Relaxed surfaces of PtRu (P-6m2)

Miller indices refer to the conventional cell with roughly a = 2.7 Å, c = 4.5 Å. A slab's termination, or an adsorbate's site, needn't be the most stable one. Unless it was free, the lattice is the bulk crystal's, which may come from another functional.

A (0001) slab (4 Pt and 4 Ru atoms), relaxed in PBEsol with the first 4 atoms held:
8
Lattice="2.7371 0 0 -1.3686 2.3704 0 0 0 29.7517" pbc="T T F"
Pt 0 0 11.59
Ru 0 1.58 13.781
Pt 0 0 15.971
Ru 0 1.58 18.161
Pt 0 0 7.241
Ru 0 1.58 9.42
Pt 0 0 20.354
Ru 0 1.58 22.517

A (10-10) slab (7 Pt and 7 Ru atoms), relaxed in PBEsol with the first 6 atoms held:
14
Lattice="2.7371 0 0 0 4.3805 0 0 0 29.4326" pbc="T T F"
Pt 0 0 11.951
Ru 1.369 2.19 12.741
Pt 1.369 0 14.321
Ru 0 2.19 15.111
Pt 0 0 16.692
Ru 1.369 2.19 17.482
Pt 0 0 7.292
Ru 1.369 2.19 8.016
Pt 1.369 0 9.627
Ru 0 2.19 10.325
Pt 1.369 0 19.074
Ru 0 2.19 19.896
Pt 0 0 21.56
Ru 1.369 2.19 22.032

A (10-11) slab (8 Pt and 8 Ru atoms), relaxed in PBEsol with the first 6 atoms held:
16
Lattice="2.7371 0 0 1.3686 4.9807 0 0 0 29.3607" pbc="T T F"
Pt 2.737 1.596 11.727
Ru 1.369 3.147 13.464
Pt 1.369 0.468 13.812
Ru 2.737 2.019 15.549
Pt 1.369 4.321 15.896
Ru 1.369 0.89 17.634
Ru 1.369 1.563 7.344
Pt 2.737 3.872 7.473
Ru 2.737 0.458 9.236
Pt 1.369 2.775 9.668
Ru 2.737 4.276 11.397
Pt 2.737 3.187 17.995
Ru 1.369 4.713 19.747
Pt 1.369 2.052 20.087
Ru 2.737 3.7 21.726
Pt 2.737 0.939 22.146

A (20-21) slab (14 Pt and 14 Ru atoms), relaxed in PBEsol with the first 12 atoms held:
28
Lattice="2.7371 0 0 1.3686 9.076 0 0 0 29.4835" pbc="T T F"
Pt 1.369 7.838 11.786
Ru 2.737 5.517 11.977
Pt 2.737 2.99 12.93
Ru 1.369 0.67 13.121
Pt 2.737 7.219 14.074
Ru 1.369 4.898 14.265
Pt 1.369 2.371 15.218
Ru 2.737 0.051 15.409
Pt 1.369 6.6 16.363
Ru 2.737 4.279 16.553
Pt 2.737 1.752 17.507
Ru 2.737 8.508 17.697
Pt 1.368 9.016 7.272
Ru 2.736 6.73 7.552
Pt 2.737 4.152 8.272
Ru 1.368 1.888 8.547
Pt 2.736 8.438 9.542
Ru 1.368 6.084 9.631
Pt 1.369 3.633 10.651
Ru 2.737 1.304 10.775
Pt 2.737 5.974 18.668
Ru 1.368 3.659 18.903
Pt 1.369 1.118 19.797
Ru 1.369 7.841 20.012
Ru 2.738 3.073 21.034
Pt 1.37 5.313 21.111
Pt 2.739 0.581 22.074
Ru 2.738 7.405 22.073
